Relaxed structures from a DFT study of Zn on Ti's site in TiO2 (P42/mnm)

They can include metastable forms, forms that only their symmetry keeps from distorting, and reference structures, such as a clean host or a free molecule. Many lattices were held, and may come from another functional. Learned potentials proposed many of the starting structures, and made any amorphous part.

A supercell with the defect (96 O, 47 Ti and 1 Zn atoms), relaxed in r2SCAN:
144
Lattice="0 9.1924 8.8595 9.1924 0 -8.8595 0 9.1924 -8.8595" pbc="T T T"
O 7.814 7.828 -14.736
O 8.286 5.503 -13.255
O 5.5 8.286 -13.283
O 8.316 10.105 -13.29
Ti 6.9 11.518 -13.256
Ti 6.887 6.898 -13.231
Ti 9.184 4.599 -11.766
O 7.793 7.8 -11.809
Ti 4.571 9.207 -11.803
O 5.995 10.568 -11.816
O 7.759 12.36 -11.8
O 5.496 12.857 -10.358
O 8.298 5.502 -10.33
Ti 6.878 6.901 -10.313
O 5.487 8.281 -10.338
O 3.688 10.085 -10.333
O 8.304 10.07 -10.33
Ti 6.94 11.47 -10.347
O 7.562 14.638 -9.748
O 6.351 14.974 -8.971
O 7.79 3.204 -8.865
O 5.99 5.99 -8.865
O 7.794 7.785 -8.861
Ti 4.568 9.164 -8.853
O 5.98 10.562 -8.854
O 3.221 12.373 -8.871
Ti 4.575 13.641 -8.875
O 3.182 7.774 -8.849
O 7.81 12.305 -8.812
O 8.318 0.932 -7.37
Ti 6.91 2.335 -7.364
O 5.484 3.704 -7.383
O 3.671 5.489 -7.39
O 8.303 5.497 -7.403
Ti 2.26 6.907 -7.38
Ti 6.901 6.853 -7.402
O 0.885 8.297 -7.384
O 5.496 8.269 -7.389
O 3.7 10.073 -7.39
O 8.292 10.056 -7.378
Ti 2.337 11.437 -7.364
Ti 6.878 11.409 -7.392
O 5.515 12.872 -7.378
O 8.316 14.719 -7.278
Ti 6.996 16.205 -7.298
O 6.001 1.385 -5.92
O 3.19 3.207 -5.919
O 7.788 3.206 -5.908
Ti 4.575 4.608 -5.921
O 1.402 5.984 -5.887
O 5.981 5.995 -5.924
O 3.184 7.783 -5.914
O 7.79 7.793 -5.923
Ti 4.642 9.097 -5.886
Ti 9.177 9.165 -5.906
Ti 0.042 9.265 -5.892
O 1.447 10.566 -5.919
O 5.988 10.567 -5.889
O 3.241 12.389 -5.948
O 7.788 12.369 -5.886
Ti 4.655 13.829 -5.924
O 6.025 15.21 -5.915
Ti 9.13 13.768 -5.843
O 0.975 12.828 -4.581
O 8.278 5.501 -4.502
Ti 6.964 6.788 -4.472
O 3.711 0.905 -4.44
Ti 2.33 2.356 -4.45
O 0.908 3.698 -4.396
O 5.497 3.711 -4.435
O 3.704 5.497 -4.423
Ti 2.267 6.861 -4.427
O 0.906 8.299 -4.422
O 5.487 8.299 -4.409
O 3.697 10.091 -4.446
O 8.292 10.08 -4.422
Ti 6.864 11.475 -4.423
Ti 2.339 11.563 -4.437
O 5.493 12.896 -4.427
O 3.705 14.686 -4.444
Ti 2.276 16.068 -4.4
Ti 4.657 4.645 -2.955
O 6.003 6.044 -2.956
O 7.866 7.769 -2.975
Ti 0.028 9.195 -2.951
Ti 4.516 9.248 -2.992
O 1.389 10.627 -2.953
O 7.787 12.394 -2.952
Zn 0.079 13.68 -3.032
Ti 4.583 13.803 -2.953
O 5.988 15.191 -2.951
O 3.196 16.988 -2.955
O 3.205 3.212 -2.946
O 1.415 5.986 -2.934
O 3.197 7.798 -2.95
O 5.982 10.593 -2.94
O 3.172 12.419 -2.937
O 1.387 15.224 -2.95
Ti 6.871 7.17 -1.57
Ti 2.294 2.303 -1.512
O 0.908 3.686 -1.473
Ti 2.35 6.889 -1.461
O 0.912 8.29 -1.477
O 5.443 8.316 -1.454
O 3.671 10.125 -1.468
O 8.295 10.102 -1.496
Ti 6.897 11.519 -1.468
Ti 2.192 11.56 -1.476
O 5.479 12.895 -1.481
O 3.678 14.684 -1.475
Ti 2.243 16.069 -1.492
O 0.901 17.511 -1.472
O 3.769 5.519 -1.444
O 0.842 12.93 -1.379
Ti 0.018 0.045 -0.001
O 1.411 1.409 -0.01
Ti 0.049 4.617 0.031
O 1.434 5.985 0
O 3.191 7.826 -0.003
O 7.776 7.873 0.005
Ti 0.016 9.146 0.001
Ti 4.563 9.288 -0.004
O 1.383 10.591 0.009
O 5.992 10.597 0.005
O 3.174 12.392 0.015
Ti 4.544 13.762 -0.004
O 1.306 15.206 -0.018
Ti 0.004 13.724 0.116
O 3.811 5.54 1.413
O 5.498 8.258 1.449
O 0.916 3.682 1.452
Ti 2.37 6.919 1.498
O 0.917 8.289 1.479
O 3.689 10.095 1.496
Ti 2.284 11.426 1.484
O 0.872 12.881 1.512
O 1.432 5.989 2.926
Ti 0.046 4.587 2.96
O 3.218 7.795 2.953
Ti 4.648 9.183 2.975
O 1.396 10.602 2.964
O 0.91 8.302 4.42
Ti 0.052 9.253 5.892
O 1.422 10.595 5.896
